Relaxed structures from a DFT study of the reaction SiHSiH3(g) + H* → SiH2(SiH3)* (insertion in a surface bond) at a surface Si atom on H-covered Si(111)

They can include metastable forms and reference structures, such as a clean host or a free molecule. Learned potentials proposed many of the starting structures, and made any amorphous part.

A slab (H22Si74), relaxed in r2SCAN+rVV10 with the first 27 atoms held:
96
Lattice="11.5311 0 0 -5.7655 9.9862 0 0 0 32.5" pbc="T T F"
H 0 0 6
H 3.844 0 6
H 7.687 0 6
H -1.922 3.329 6
H 1.922 3.329 6
H 5.765 3.329 6
H -3.844 6.657 6
H 0 6.657 6
H 3.844 6.657 6
Si 0 0 7.49
Si 3.844 0 7.49
Si 7.687 0 7.49
Si -1.922 3.329 7.49
Si 1.922 3.329 7.49
Si 5.765 3.329 7.49
Si -3.844 6.657 7.49
Si 0 6.657 7.49
Si 3.844 6.657 7.49
Si 0 2.219 8.275
Si 3.844 2.219 8.275
Si 7.687 2.219 8.275
Si -1.922 5.548 8.275
Si 1.922 5.548 8.275
Si 5.766 5.548 8.275
Si -3.844 8.877 8.275
Si 0 8.877 8.275
Si 3.844 8.877 8.275
Si 0.001 2.219 10.624
Si 3.845 2.22 10.625
Si 7.688 2.219 10.624
Si -1.92 5.546 10.624
Si 1.923 5.548 10.625
Si 5.766 5.547 10.625
Si -3.844 8.877 10.624
Si 0.001 8.876 10.624
Si 3.844 8.876 10.624
Si 1.924 1.111 11.41
Si 5.768 1.109 11.41
Si 9.61 1.109 11.41
Si 0.003 4.437 11.412
Si 3.844 4.438 11.413
Si 7.689 4.438 11.409
Si -1.921 7.766 11.406
Si 1.923 7.767 11.411
Si 5.766 7.767 11.41
Si 1.925 1.113 13.764
Si 5.769 1.109 13.762
Si 9.611 1.108 13.763
Si 0.004 4.437 13.765
Si 3.845 4.439 13.768
Si 7.69 4.437 13.761
Si -1.921 7.765 13.756
Si 1.924 7.766 13.764
Si 5.766 7.767 13.762
Si 0.005 0 14.546
Si -1.919 3.327 14.549
Si 5.769 3.329 14.549
Si -3.842 6.657 14.544
Si 0 6.657 14.545
Si -1.919 9.982 14.54
Si 1.925 3.33 14.562
Si 3.846 6.658 14.555
Si 1.925 9.985 14.552
Si 0.007 -0.001 16.896
Si -1.918 3.326 16.901
Si 1.927 3.328 16.92
Si 5.772 3.328 16.9
Si -3.84 6.656 16.894
Si 0.009 6.651 16.895
Si 3.843 6.656 16.909
Si -1.916 9.976 16.889
Si 1.925 9.984 16.905
Si 0.002 2.215 17.669
Si 3.856 2.206 17.654
Si 7.692 2.218 17.665
Si -1.919 5.546 17.658
Si 1.925 5.546 17.694
Si 5.77 5.548 17.663
Si -3.838 8.874 17.659
Si 0.004 8.869 17.661
Si 3.852 8.879 17.663
H 3.879 2.175 19.147
H -0.01 2.208 19.166
H 7.691 2.22 19.161
H -1.937 5.545 19.153
H 5.777 5.552 19.159
H -3.833 8.874 19.155
H -0.007 8.87 19.157
H 3.87 8.904 19.157
Si 1.803 5.737 20.036
H 0.363 5.757 20.422
H 2.368 7.067 20.401
H 4.317 4.029 21.014
H 2.257 2.765 21.066
Si 2.866 4.094 21.321
H 2.695 4.427 22.76
